Relaxed point defects in InGeSe3 (P-31m)

Each is one defect in a periodic cell, named by the atoms that it adds and removes. Nearby atoms may have rearranged, and its site needn't be the most stable one. Unless it was free, the lattice is the bulk crystal's, which may come from another functional.

One interstitial C atom (CGe10In10Se30, charge +1, atomic moments summing to 0.6 μB), loosely relaxed in r2SCAN+rVV10:
51
Lattice="-3.2999 -5.7156 6.7897 -9.8997 5.7156 0 -9.8997 -5.7156 -6.7897" pbc="T T T"
Ge -9.826 -5.575 -5.612
Se -11.046 -3.68 -4.998
Se -14.396 -2.069 -4.953
Se -17.376 0.317 -4.891
Se -12.317 -9.388 -2.065
Se -18.466 -1.768 -2.03
Se -18.677 -5.92 -1.876
Se -12.175 -5.715 -1.83
Se -15.425 -7.654 -1.709
Se -15.423 -3.753 -1.67
Se -8.774 -3.699 -1.72
Se -12.042 -2.001 -1.717
Se -5.439 -1.991 -1.721
Se -15.459 -0.019 -1.715
Se -8.886 -0.025 -1.721
Se -12.058 1.971 -1.706
Ge -9.91 -5.697 -1.21
In -19.825 -3.762 -1.087
Ge -13.179 -0.023 -1.107
Ge -6.6 -0.027 -1.125
Ge -16.5 -5.706 -0.876
In -13.262 -7.599 -0.064
In -13.192 -3.837 0.029
In -6.581 -3.803 0.025
In -9.891 1.875 0.038
In -3.31 1.884 0.026
In -6.536 3.757 0.012
In -16.493 -1.905 0.074
In -9.891 -1.915 0.097
In -3.287 -1.919 0.089
C -19.922 -3.692 1.119
Ge -9.853 -5.813 1.167
Ge -6.58 -0.013 1.242
Ge -13.222 -0.044 1.261
Ge -16.526 -5.704 1.549
Se -14.045 -5.779 1.767
Se -7.593 -5.729 1.814
Se -11.008 -3.856 1.819
Se -4.452 -3.758 1.836
Se -7.71 -2.002 1.846
Se -4.292 -0.015 1.843
Se -7.755 1.981 1.811
Se -10.886 3.826 1.818
Se -11.077 -7.837 1.858
Se -18.039 -3.636 1.851
Se -14.34 -2.054 1.866
Se -10.929 -0.027 1.862
Se -8.753 -3.796 5.006
Se -5.579 -5.76 5.074
Se -12.004 -1.985 5.052
Ge -13.176 -0.011 5.595

One interstitial C atom (CGe10In10Se30, charge +3, atomic moments summing to 0.7 μB), loosely relaxed in r2SCAN+rVV10:
51
Lattice="-3.2999 -5.7156 6.7897 -9.8997 5.7156 0 -9.8997 -5.7156 -6.7897" pbc="T T T"
Ge -10.011 -5.695 -5.481
Se -11.222 -3.658 -5.125
Se -17.375 0.028 -4.903
Se -14.405 -1.664 -4.619
C -15.353 0 -4.055
Se -15.401 0.164 -2.048
Se -18.688 -2.007 -1.873
Se -11.997 -2.008 -1.87
Se -12.093 -9.483 -1.798
Se -15.339 -7.699 -1.805
Se -12.163 -5.735 -1.819
Se -15.359 -3.797 -1.83
Se -8.723 -3.733 -1.774
Se -12.004 2.015 -1.818
Se -18.788 -5.73 -1.652
Se -5.525 -1.992 -1.683
Se -8.909 0.029 -1.749
Ge -13.073 0.005 -1.312
Ge -9.884 -5.71 -1.211
Ge -16.488 -5.756 -1.146
Ge -6.639 0.023 -1.131
In -16.471 -1.785 -0.371
In -19.869 -3.776 -0.067
In -13.096 -3.823 -0.066
In -13.146 -7.643 -0.011
In -9.929 -1.856 -0.009
In -3.324 -1.928 0.008
In -6.67 3.753 -0.009
In -9.932 1.912 0.075
In -6.796 -3.571 0.237
Ge -13.325 -0.009 1.063
Ge -9.867 -5.751 1.159
Ge -16.213 -5.743 1.214
Ge -6.598 0.078 1.24
Se -14.457 -2.047 1.563
Se -7.536 -5.841 1.653
Se -10.94 -7.763 1.796
Se -13.985 -5.702 1.82
Se -10.963 -3.743 1.779
Se -4.51 -3.745 1.753
Se -11.062 -0.035 1.764
Se -4.296 0.106 1.756
Se -7.743 2.056 1.842
Se -11.133 3.724 1.843
Se -7.831 -1.823 1.949
Se -17.681 -4.074 2.135
Se -5.506 -5.874 4.894
Se -8.771 -3.731 4.991
Se -12.063 -2.016 5.057
Ge -13.167 -0.037 5.695
In -6.534 -4.044 6.493

One interstitial Mg atom (Ge10In10MgSe30, charge +2), relaxed in r2SCAN+rVV10:
51
Lattice="-3.2999 -5.7156 6.7897 -9.8997 5.7156 0 -9.8997 -5.7156 -6.7897" pbc="T T T"
Ge -9.92 -5.669 -5.586
Se -17.495 0.035 -5.066
Se -11.051 -3.691 -5.006
Se -14.356 -2.02 -5.01
Mg -6.614 -3.805 -3.397
Se -12.128 -9.447 -1.849
Se -15.41 -7.703 -1.841
Se -18.787 -5.755 -1.838
Se -12.178 -5.719 -1.798
Se -15.375 -3.721 -1.789
Se -18.594 -1.976 -1.834
Se -12.029 -1.974 -1.773
Se -8.929 -0.016 -1.79
Se -12.045 2.022 -1.791
Se -8.746 -3.752 -1.737
Se -5.476 -2.017 -1.733
Se -15.451 0.039 -1.745
Ge -9.893 -5.763 -1.197
Ge -16.511 -5.71 -1.199
Ge -13.133 0.033 -1.181
Ge -6.648 -0.01 -1.217
In -19.83 -3.83 -0.198
In -13.296 -7.637 -0.087
In -13.195 -3.815 -0.015
In -16.497 -1.904 0
In -9.875 1.932 0.011
In -3.309 1.867 -0.026
In -3.186 -1.926 0.093
In -9.933 -1.815 0.079
In -6.594 -3.785 0.184
Ge -16.496 -5.785 1.173
Ge -9.854 -5.698 1.178
Ge -13.208 0.006 1.191
Ge -6.588 -0.001 1.155
Se -11.006 -7.707 1.717
Se -17.657 -3.782 1.742
Se -7.587 -5.775 1.823
Se -14.204 -5.741 1.757
Se -11.036 -3.744 1.782
Se -4.408 -3.716 1.836
Se -14.34 -1.986 1.778
Se -7.766 -1.938 1.836
Se -10.93 0.05 1.826
Se -4.306 -0.019 1.769
Se -7.706 2 1.754
Se -10.964 3.757 1.868
Se -8.756 -3.802 4.915
Se -5.589 -5.759 5.028
Se -12.039 -1.982 5.006
Ge -13.196 -0.015 5.622
In -9.83 -1.988 6.699

One interstitial Mg atom (Ge10In10MgSe30), relaxed in r2SCAN+rVV10:
51
Lattice="-3.2999 -5.7156 6.7897 -9.8997 5.7156 0 -9.8997 -5.7156 -6.7897" pbc="T T T"
In -13.217 -3.813 -6.737
Ge -9.853 -5.726 -5.537
Se -14.352 -1.99 -4.961
Se -11.047 -3.779 -4.932
Se -17.564 -0.227 -4.772
Mg -19.846 -3.831 -3.055
Se -12.377 -9.424 -1.971
Se -18.516 -1.841 -1.892
Se -8.811 -3.783 -1.789
Se -5.532 -2.002 -1.759
Se -15.34 -7.694 -1.672
Se -12.224 -5.755 -1.741
Se -15.403 -3.732 -1.734
Se -12.082 -1.988 -1.716
Se -15.5 -0.07 -1.695
Se -8.925 -0.01 -1.745
Se -12.122 1.97 -1.724
Ge -9.944 -5.761 -1.154
Ge -16.528 -5.717 -1.143
Ge -13.223 -0.019 -1.084
Ge -6.641 -0.02 -1.109
In -9.929 1.904 -0.057
In -19.831 -7.54 0.035
In -6.66 -3.881 0.007
In -9.874 -1.973 -0.022
In -3.42 -1.942 0.037
In -13.17 -7.623 0.12
In -13.238 -3.829 0.057
In -16.528 -1.976 0.165
In -19.796 -3.826 0.301
Ge -16.547 -5.694 1.241
Ge -9.946 -5.744 1.231
Ge -6.645 -0.075 1.261
Ge -13.249 0.015 1.285
Se -14.251 -5.73 1.822
Se -11.05 -3.706 1.776
Se -4.54 -3.736 1.824
Se -7.769 -2.062 1.816
Se -10.938 0.042 1.83
Se -4.352 -0.032 1.844
Se -7.788 1.921 1.84
Se -11.039 3.702 1.804
Se -7.669 -5.731 1.856
Se -14.325 -1.98 1.911
Se -11.167 -7.569 2.036
Se -17.486 -3.72 2.069
Se -8.796 -0.287 4.773
Se -12.061 -1.974 5.002
Se -5.638 -5.772 5.122
Se -8.819 -3.76 5.076
Ge -13.217 -0.024 5.65

One interstitial Mg atom (Ge10In10MgSe30, charge +1, atomic moments summing to 0.7 μB), relaxed in r2SCAN+rVV10:
51
Lattice="-3.2999 -5.7156 6.7897 -9.8997 5.7156 0 -9.8997 -5.7156 -6.7897" pbc="T T T"
In -13.251 -3.818 -6.734
In -16.544 -1.918 -6.723
Ge -9.881 -5.716 -5.533
Se -11.085 -3.768 -4.946
Se -14.327 -2.002 -4.908
Se -17.546 -0.054 -4.83
Mg -19.862 -3.826 -3.33
Se -8.788 -3.835 -1.813
Se -5.553 -2.021 -1.752
Se -8.905 -0.059 -1.797
Se -12.152 1.978 -1.781
Se -12.097 -9.494 -1.676
Se -15.366 -7.698 -1.701
Se -12.26 -5.756 -1.724
Se -18.776 -5.697 -1.717
Se -15.38 -3.706 -1.734
Se -18.717 -2.037 -1.676
Se -12.073 -1.981 -1.734
Se -15.517 -0.046 -1.693
Ge -9.981 -5.752 -1.147
Ge -16.476 -5.691 -1.117
Ge -13.229 -0.02 -1.105
Ge -6.637 -0.011 -1.137
In -9.933 1.88 -0.134
In -9.857 -2.005 -0.039
In -3.425 -1.932 -0.02
In -6.646 -3.872 0.069
In -13.205 -3.795 0.052
In -13.265 -7.562 0.153
In -16.436 -1.943 0.157
In -19.819 -3.837 0.264
Ge -9.927 -5.738 1.226
Ge -6.649 -0.079 1.24
Ge -16.529 -5.733 1.261
Ge -13.241 0.028 1.268
Se -11.05 -3.743 1.813
Se -10.926 0.004 1.801
Se -4.354 -0.042 1.821
Se -7.79 1.917 1.844
Se -11.052 3.717 1.805
Se -11.102 -7.676 1.909
Se -7.654 -5.76 1.859
Se -14.245 -5.672 1.877
Se -17.618 -3.746 1.929
Se -4.469 -3.713 1.86
Se -14.298 -1.974 1.919
Se -7.783 -2.039 1.856
Se -8.788 -3.77 5.03
Se -12.075 -1.992 4.958
Se -5.617 -5.723 5.074
Ge -13.229 -0.079 5.666

One interstitial P atom (Ge10In10PSe30, charge -3), loosely relaxed in r2SCAN+rVV10:
51
Lattice="-3.2999 -5.7156 6.7897 -9.8997 5.7156 0 -9.8997 -5.7156 -6.7897" pbc="T T T"
In -13.209 -3.849 -6.718
In -16.5 -1.91 -6.703
Ge -9.997 -5.818 -5.553
Se -11.072 -3.828 -4.906
Se -14.445 -2.278 -4.937
Se -17.72 -0.319 -4.808
Ge -13.178 0.008 -2.078
Se -8.835 -3.762 -1.856
Se -12.044 -2.185 -1.861
Se -5.512 -1.952 -1.886
Se -15.709 0.017 -1.854
Se -11.854 2.157 -1.888
Se -18.707 -1.981 -1.793
Se -8.882 0.009 -1.845
Se -12.138 -9.426 -1.687
Se -18.733 -5.826 -1.703
Se -12.245 -5.796 -1.726
Se -15.484 -3.865 -1.64
Se -15.441 -7.585 -1.469
Ge -6.62 0.015 -1.199
Ge -9.962 -5.724 -1.149
Ge -16.612 -5.679 -0.54
In -19.783 -3.828 -0.175
In -3.322 -1.938 -0.17
In -6.65 -3.759 -0.105
In -9.964 -1.911 -0.092
In -16.433 -1.788 -0.09
In -13.294 -3.826 0.041
In -9.885 1.907 -0.043
In -13.236 -7.586 0.224
Ge -13.138 0.055 0.463
Ge -9.919 -5.645 1.221
Ge -6.631 -0.034 1.17
Se -4.405 -3.803 1.485
Se -10.978 0.023 1.55
Se -14.137 -1.766 1.596
Se -7.771 -1.997 1.731
Se -4.345 -0.148 1.741
Se -14.184 -5.686 1.845
Se -7.646 -5.47 1.768
Se -11.081 -3.669 1.767
Se -7.795 1.916 1.789
Se -11.188 3.659 1.752
Se -11.035 -7.606 1.881
Ge -16.828 -5.679 1.981
P -18.785 -4.301 2.112
Se -16.887 -3 2.167
Se -5.576 -5.632 4.976
Se -8.78 -3.736 5.009
Se -11.995 -1.934 5.007
Ge -13.209 -0.023 5.66

One interstitial P atom (Ge10In10PSe30, charge -1), loosely relaxed in r2SCAN+rVV10:
51
Lattice="-3.2999 -5.7156 6.7897 -9.8997 5.7156 0 -9.8997 -5.7156 -6.7897" pbc="T T T"
In -13.186 -3.737 -6.713
Ge -9.836 -5.725 -5.448
Se -11.035 -3.758 -4.946
Se -14.045 -2.088 -4.766
Se -17.668 -0.013 -4.277
Se -12.281 -9.402 -1.931
Se -12.181 -5.716 -1.79
Se -5.418 -2.01 -1.813
Se -18.6 -1.926 -1.837
Se -8.87 -0.016 -1.808
Se -15.347 -7.671 -1.724
Se -15.346 -3.739 -1.744
Se -8.801 -3.681 -1.748
Se -12.015 -1.989 -1.699
Se -15.442 -0.04 -1.736
Se -12.016 1.956 -1.739
Ge -16.575 -5.703 -1.184
Ge -9.912 -5.685 -1.172
Ge -6.578 -0.037 -1.234
Ge -13.162 -0.007 -1.125
In -19.948 -3.702 -0.49
In -13.216 -3.82 0.045
In -6.587 -3.821 -0.034
In -3.289 -1.901 0.035
In -9.87 1.873 0.023
In -13.233 -7.584 0.078
In -16.463 -1.982 0.081
In -9.891 -1.908 0.076
P -19.509 -5.737 0.836
Ge -6.581 0.055 1.13
Ge -9.892 -5.769 1.191
Ge -16.632 -5.705 1.237
Ge -13.168 0.012 1.238
Se -7.63 2.122 1.571
Se -10.987 -7.793 1.702
Se -14.224 -5.699 1.721
Se -7.659 -1.977 1.738
Se -7.599 -5.724 1.77
Se -11.025 -3.782 1.817
Se -4.453 -3.73 1.789
Se -10.879 0.012 1.837
Se -4.324 0.005 1.794
Se -11.034 3.704 1.798
Se -14.301 -1.943 1.861
Se -17.344 -3.608 2.027
Se -8.665 0.039 4.402
Se -8.649 -3.839 4.845
Se -12.267 -2 4.801
Se -5.55 -5.692 5.155
Ge -13.139 0.004 5.72
In -9.979 -1.948 6.106

One interstitial P atom (Ge10In10PSe30, charge +1), loosely relaxed in r2SCAN+rVV10:
51
Lattice="-3.2999 -5.7156 6.7897 -9.8997 5.7156 0 -9.8997 -5.7156 -6.7897" pbc="T T T"
In -13.197 -3.837 -6.764
Ge -9.927 -5.72 -5.581
Se -11.015 -3.717 -4.978
Se -14.339 -1.981 -4.975
Se -17.605 -0.363 -4.808
Se -12.226 -9.423 -1.91
Se -18.757 -5.868 -1.898
Se -18.569 -1.892 -1.873
Se -15.392 -7.693 -1.768
Se -12.196 -5.715 -1.797
Se -15.374 -3.728 -1.811
Se -8.774 -3.742 -1.78
Se -12.043 -1.978 -1.787
Se -5.474 -1.999 -1.777
Se -15.445 0.032 -1.777
Se -12.02 1.988 -1.751
Se -8.899 0.036 -1.741
Ge -16.498 -5.694 -1.167
Ge -9.927 -5.705 -1.167
Ge -13.158 0.009 -1.163
Ge -6.606 -0.022 -1.163
In -19.826 -3.826 -0.646
In -13.245 -7.592 -0.024
In -13.191 -3.784 -0.002
In -6.606 -3.814 0.014
In -16.438 -1.864 -0.026
In -9.889 -1.871 0.008
In -3.306 -1.921 0.008
In -6.587 3.72 -0.028
In -9.894 1.904 0.051
Ge -16.492 -5.732 1.207
Ge -9.892 -5.666 1.208
Ge -13.183 0.019 1.205
Ge -6.59 -0.047 1.205
Se -14.202 -5.714 1.763
Se -7.612 -5.748 1.801
Se -11.025 -3.673 1.773
Se -4.461 -3.731 1.788
Se -14.317 -1.964 1.797
Se -7.732 -2.021 1.809
Se -10.907 0.013 1.821
Se -4.303 -0.015 1.799
Se -7.722 1.937 1.805
Se -11.059 3.731 1.808
P -19.802 -3.807 1.882
Se -11.292 -7.401 2.018
Se -17.289 -3.647 1.998
Se -5.583 -5.727 5.032
Se -8.748 -3.781 4.994
Se -12.051 -1.995 4.998
Ge -13.195 -0.038 5.623

One interstitial P atom (Ge10In10PSe30, charge +3), loosely relaxed in r2SCAN+rVV10:
51
Lattice="-3.2999 -5.7156 6.7897 -9.8997 5.7156 0 -9.8997 -5.7156 -6.7897" pbc="T T T"
Ge -9.922 -5.635 -5.514
Se -11.074 -3.657 -4.991
Se -14.381 -2.034 -5.013
Se -17.49 0.096 -4.967
P -6.663 -3.762 -3.402
Se -15.464 -7.691 -1.859
Se -12.136 -9.432 -1.808
Se -18.813 -5.756 -1.823
Se -12.169 -5.718 -1.793
Se -8.719 -3.78 -1.821
Se -15.38 -3.714 -1.787
Se -18.59 -2.024 -1.814
Se -12.023 -1.973 -1.783
Se -5.485 -2.031 -1.825
Se -8.949 -0.018 -1.822
Se -15.467 0.06 -1.808
Se -12.05 2.048 -1.771
Ge -6.666 -0.022 -1.269
Ge -9.884 -5.811 -1.205
Ge -16.537 -5.689 -1.184
Ge -13.139 0.045 -1.21
In -19.842 -3.847 -0.167
In -13.381 -7.632 -0.128
In -13.187 -3.814 -0.024
In -16.499 -1.915 0.006
In -9.864 1.928 0.002
In -3.319 1.856 -0.025
In -6.567 -3.768 0.141
In -9.966 -1.753 0.088
In -3.102 -1.932 0.186
Ge -6.582 -0.025 1.113
Ge -16.509 -5.8 1.194
Ge -9.802 -5.677 1.192
Ge -13.236 0.003 1.168
Se -14.195 -5.742 1.743
Se -7.694 1.978 1.721
Se -10.966 -7.711 1.783
Se -7.533 -5.757 1.8
Se -17.678 -3.794 1.817
Se -11.018 -3.736 1.769
Se -4.412 -3.711 1.83
Se -14.337 -2 1.769
Se -7.78 -1.952 1.787
Se -4.315 -0.025 1.767
Se -10.962 0.078 1.824
Se -10.904 3.754 1.931
Se -8.729 -3.835 4.861
Se -12.04 -1.972 5.026
Se -5.574 -5.78 5.093
Ge -13.173 -0.009 5.687
In -9.786 -2.06 6.633

One interstitial P atom (Ge10In10PSe30, charge -2, atomic moments summing to 0.6 μB), loosely relaxed in r2SCAN+rVV10:
51
Lattice="-3.2999 -5.7156 6.7897 -9.8997 5.7156 0 -9.8997 -5.7156 -6.7897" pbc="T T T"
Ge -10.09 -5.595 -5.473
Se -14.221 -2.054 -5.295
Se -11.454 -3.712 -5.172
Se -16.718 -0.407 -5.125
P -8.39 -4.946 -4.094
Se -18.629 -5.68 -2.101
Se -15.236 -7.64 -1.967
Se -12.084 -9.477 -1.862
Se -15.272 -3.671 -1.87
Se -5.487 -2.055 -1.831
Se -12.034 -1.941 -1.78
Se -15.475 0.036 -1.818
Se -8.953 -0.045 -1.776
Se -12.053 1.987 -1.816
Se -18.665 -1.829 -1.685
Se -12.098 -5.758 -1.599
Se -8.966 -3.709 -1.408
Ge -16.399 -5.675 -1.337
Ge -6.651 -0.078 -1.281
Ge -13.194 0.015 -1.209
Ge -9.935 -5.767 -0.556
In -19.652 -3.91 -0.101
In -13.205 -7.731 0.028
In -13.153 -3.806 0.005
In -6.633 -3.813 0.026
In -16.469 -1.867 -0.034
In -3.306 -1.897 -0.045
In -9.867 1.938 -0.026
In -9.95 -1.858 0.221
Ge -16.428 -5.731 1.042
Ge -6.6 0.002 1.096
Ge -13.201 0.046 1.162
Se -4.314 0.058 1.612
Se -7.663 2.019 1.632
Se -14.17 -5.741 1.738
Se -7.484 -5.677 1.767
Se -17.434 -3.718 1.751
Se -4.42 -3.686 1.756
Se -7.673 -1.954 1.829
Se -14.315 -1.938 1.759
Se -10.93 0.136 1.825
Se -11.057 3.739 1.777
Ge -9.972 -5.839 1.925
Se -11.128 -3.619 1.862
Se -11.307 -8.436 1.956
Se -8.781 -3.868 4.703
Se -5.503 -5.789 4.932
Se -12.167 -1.968 4.893
Ge -13.142 0.025 5.717
In -9.843 -1.968 6.31
In -6.617 -3.797 6.408

One interstitial P atom (Ge10In10PSe30, atomic moments summing to 0.6 μB), loosely relaxed in r2SCAN+rVV10:
51
Lattice="-3.2999 -5.7156 6.7897 -9.8997 5.7156 0 -9.8997 -5.7156 -6.7897" pbc="T T T"
Se -16.699 -0.097 -5.386
Ge -10.089 -5.729 -5.317
Se -14.247 -2.057 -5.214
Se -11.235 -3.68 -5.038
P -8.329 -5.456 -3.882
Se -18.69 -5.679 -2.005
Se -15.29 -7.675 -1.906
Se -15.317 -3.698 -1.892
Se -18.648 -1.847 -1.89
Se -12.199 -5.719 -1.781
Se -5.487 -2.051 -1.795
Se -15.484 0.024 -1.781
Se -8.937 -0.025 -1.75
Se -12.07 1.966 -1.796
Se -12.094 -9.482 -1.744
Se -12.052 -1.967 -1.725
Se -8.895 -3.61 -1.592
Ge -16.445 -5.697 -1.312
Ge -6.64 -0.069 -1.223
Ge -13.197 0.009 -1.156
Ge -9.961 -5.67 -1.084
In -19.681 -3.687 -0.197
In -16.391 -1.904 -0.055
In -13.218 -7.648 0.01
In -13.214 -3.81 -0.01
In -3.338 -1.918 -0.021
In -9.91 1.901 0.011
In -6.639 -3.811 0.052
In -9.963 -1.883 0.2
Ge -16.474 -5.727 1.062
Ge -6.602 0.019 1.146
Ge -13.212 0.02 1.213
Ge -9.923 -5.762 1.276
Se -14.21 -5.724 1.733
Se -17.465 -3.668 1.694
Se -4.32 0.03 1.696
Se -7.688 2.056 1.655
Se -11.034 -7.786 1.775
Se -7.611 -5.773 1.78
Se -4.498 -3.743 1.798
Se -14.308 -1.969 1.811
Se -7.712 -1.949 1.849
Se -11.183 3.634 1.814
Se -11.114 -3.806 1.888
Se -10.936 0.039 1.862
Se -8.716 -3.899 4.787
Se -12.118 -1.992 4.991
Se -5.455 -5.766 5.057
Ge -13.099 -0.022 5.864
In -9.801 -2.066 6.394
In -6.553 -3.827 6.604

One interstitial P atom (Ge10In10PSe30, charge +2, atomic moments summing to 0.6 μB), loosely relaxed in r2SCAN+rVV10:
51
Lattice="-3.2999 -5.7156 6.7897 -9.8997 5.7156 0 -9.8997 -5.7156 -6.7897" pbc="T T T"
Ge -9.92 -5.655 -5.589
Se -11.045 -3.689 -4.968
Se -14.361 -2.003 -4.961
Se -17.535 -0.099 -4.767
Se -12.325 -9.392 -1.993
Se -18.726 -5.962 -1.967
Se -18.479 -1.789 -1.957
Se -15.396 -7.696 -1.757
Se -12.207 -5.736 -1.76
Se -15.392 -3.712 -1.775
Se -12.04 -1.986 -1.751
Se -5.468 -2.006 -1.754
Se -8.791 -3.727 -1.727
Se -15.441 0.028 -1.747
Se -8.904 0.012 -1.724
Se -12.027 1.991 -1.728
Ge -16.497 -5.694 -1.167
Ge -9.932 -5.705 -1.154
Ge -6.611 -0.032 -1.155
In -19.819 -3.805 -1.094
Ge -13.156 0.005 -1.135
In -13.293 -7.588 0.004
In -13.185 -3.784 0.018
In -6.599 -3.8 0.035
In -3.309 -1.93 0.048
In -16.407 -1.846 0.027
In -3.317 1.856 0.023
In -6.562 3.692 -0.003
In -9.898 -1.884 0.064
In -9.901 1.892 0.053
Ge -16.515 -5.764 1.21
Ge -9.868 -5.717 1.225
Ge -13.194 0.009 1.232
Ge -6.585 -0.034 1.213
P -19.8 -3.763 1.467
Se -7.595 -5.765 1.828
Se -14.224 -5.7 1.794
Se -11.036 -3.755 1.821
Se -4.459 -3.736 1.82
Se -14.309 -1.989 1.842
Se -7.727 -2.009 1.834
Se -10.915 0.007 1.848
Se -4.3 -0.015 1.824
Se -7.734 1.959 1.813
Se -10.984 3.77 1.835
Se -17.421 -3.709 2.037
Se -11.234 -7.532 2.053
Se -8.747 -3.798 4.994
Se -12.019 -1.986 5.037
Se -5.582 -5.755 5.058
Ge -13.187 -0.031 5.614

One interstitial N atom (Ge10In10NSe30, charge -3), loosely relaxed in r2SCAN+rVV10:
51
Lattice="-3.2999 -5.7156 6.7897 -9.8997 5.7156 0 -9.8997 -5.7156 -6.7897" pbc="T T T"
Se -17.223 -0.066 -5.269
Se -11.197 -3.625 -5.157
Ge -9.847 -5.709 -5.085
Se -14.322 -2.004 -5.107
N -9.322 -5.294 -3.398
Se -18.703 -5.741 -1.974
Se -15.34 -7.677 -1.879
Se -12.134 -9.539 -1.755
Se -12.335 -5.759 -1.753
Se -15.337 -3.704 -1.797
Se -15.509 0.002 -1.755
Se -12.079 1.943 -1.779
Ge -9.885 -5.65 -1.714
Se -18.624 -2.141 -1.705
Se -12.043 -1.989 -1.733
Se -5.412 -1.974 -1.744
Se -8.908 0.071 -1.723
Se -8.642 -3.443 -1.519
Ge -16.476 -5.708 -1.248
Ge -13.22 -0.022 -1.174
Ge -6.62 -0.032 -1.155
In -19.8 -3.827 -0.064
In -13.185 -7.652 -0.003
In -13.205 -3.847 0.002
In -16.523 -1.929 0.014
In -3.287 -1.876 0.004
In -9.876 1.948 0.038
In -6.617 -3.809 0.124
In -9.893 -1.899 0.174
Ge -9.922 -5.745 0.794
Ge -16.501 -5.73 1.127
Ge -13.217 -0.013 1.196
Ge -6.595 0.033 1.217
Se -11.015 -7.678 1.706
Se -7.71 -5.766 1.738
Se -11.057 -3.841 1.748
Se -14.236 -5.706 1.786
Se -17.573 -3.751 1.806
Se -4.463 -3.749 1.808
Se -14.339 -1.985 1.808
Se -10.935 -0.017 1.83
Se -4.307 0.037 1.758
Se -7.694 2.045 1.757
Se -11.134 3.613 1.779
Se -7.682 -1.913 1.951
Se -8.767 -3.801 4.927
Se -12.13 -1.958 5.037
Se -5.509 -5.76 5.054
Ge -13.188 -0.016 5.986
In -9.847 -1.886 6.587
In -6.578 -3.794 6.66

One interstitial N atom (Ge10In10NSe30, charge -1), loosely relaxed in r2SCAN+rVV10:
51
Lattice="-3.2999 -5.7156 6.7897 -9.8997 5.7156 0 -9.8997 -5.7156 -6.7897" pbc="T T T"
Ge -10.03 -5.718 -5.357
Se -14.238 -1.987 -5.08
Se -16.942 -0.019 -5.085
Se -11.183 -3.68 -5.033
N -8.612 -5.672 -4.211
Se -15.307 -7.683 -1.854
Se -18.704 -5.708 -1.933
Se -15.304 -3.733 -1.853
Se -12.097 -9.491 -1.772
Se -12.148 -5.731 -1.821
Se -8.762 -3.706 -1.781
Se -18.628 -1.993 -1.815
Se -12.036 -1.969 -1.793
Se -5.464 -1.982 -1.796
Se -15.48 0.001 -1.793
Se -8.9 0.026 -1.784
Se -12.062 1.965 -1.799
Ge -16.462 -5.711 -1.254
Ge -9.865 -5.719 -1.225
Ge -13.193 -0.001 -1.182
Ge -6.614 -0.001 -1.194
In -19.725 -3.774 -0.072
In -13.177 -7.659 -0.006
In -13.168 -3.821 -0.042
In -6.618 -3.827 0.003
In -16.434 -1.922 -0.041
In -9.877 -1.916 0.002
In -3.334 -1.903 -0.019
In -9.916 1.924 0.041
Ge -16.442 -5.706 1.118
Ge -9.9 -5.748 1.148
Ge -13.186 0.005 1.185
Ge -6.615 0.027 1.174
Se -14.155 -5.716 1.722
Se -4.335 0.021 1.747
Se -11.033 -7.711 1.793
Se -7.616 -5.744 1.763
Se -11.033 -3.756 1.765
Se -4.483 -3.756 1.772
Se -17.454 -3.682 1.772
Se -14.295 -1.977 1.779
Se -7.717 -1.971 1.791
Se -10.903 -0.013 1.789
Se -7.732 2.017 1.763
Se -11.198 3.669 1.796
Se -8.76 -3.763 4.923
Se -12.12 -1.984 5.021
Se -5.513 -5.731 5.064
Ge -13.145 -0.01 5.822
In -9.867 -1.916 6.637
In -6.588 -3.791 6.707

One interstitial N atom (Ge10In10NSe30, charge +1), loosely relaxed in r2SCAN+rVV10:
51
Lattice="-3.2999 -5.7156 6.7897 -9.8997 5.7156 0 -9.8997 -5.7156 -6.7897" pbc="T T T"
Ge -9.647 -5.687 -5.854
N -17.603 0.016 -5.872
Se -10.885 -3.794 -5.095
Se -14.391 -2.149 -5.083
Se -16.751 0.198 -4.187
Se -12.197 -9.387 -2.03
Se -18.798 -5.698 -1.873
Se -15.391 -7.612 -1.793
Se -12.187 -5.691 -1.791
Se -18.623 -1.939 -1.812
Se -12.052 1.985 -1.767
Se -15.415 -3.693 -1.691
Se -8.749 -3.699 -1.663
Se -12.068 -2.009 -1.747
Se -5.484 -2 -1.685
Se -8.889 -0.032 -1.748
Se -15.414 0.168 -1.59
Ge -9.904 -5.69 -1.169
Ge -6.6 0.011 -1.157
Ge -16.571 -5.678 -1.106
Ge -13.107 0 -1.1
In -20.039 -3.849 -0.3
In -16.468 -1.723 -0.095
In -13.254 -7.585 -0.042
In -13.212 -3.833 0.047
In -3.249 -1.89 0.03
In -9.868 1.9 -0.032
In -9.918 -1.913 0.087
In -6.604 -3.71 0.221
Ge -9.921 -5.791 1.193
Ge -6.56 0.056 1.212
Ge -16.587 -5.856 1.267
Ge -13.2 -0.006 1.26
Se -11.08 -7.793 1.698
Se -10.822 3.825 1.72
Se -7.64 -5.832 1.845
Se -14.288 -5.728 1.838
Se -11.064 -3.82 1.835
Se -14.399 -2.004 1.795
Se -10.905 -0.01 1.824
Se -4.262 -0.01 1.799
Se -7.74 2.05 1.767
Se -4.365 -3.698 1.865
Se -7.73 -1.9 1.911
Se -18.164 -4.153 2.03
Se -12.086 -2.027 4.838
Se -5.627 -5.738 4.952
Se -8.781 -3.745 4.961
Ge -13.209 -0.015 5.388
In -6.573 -3.846 6.726
In -9.99 -1.854 6.676
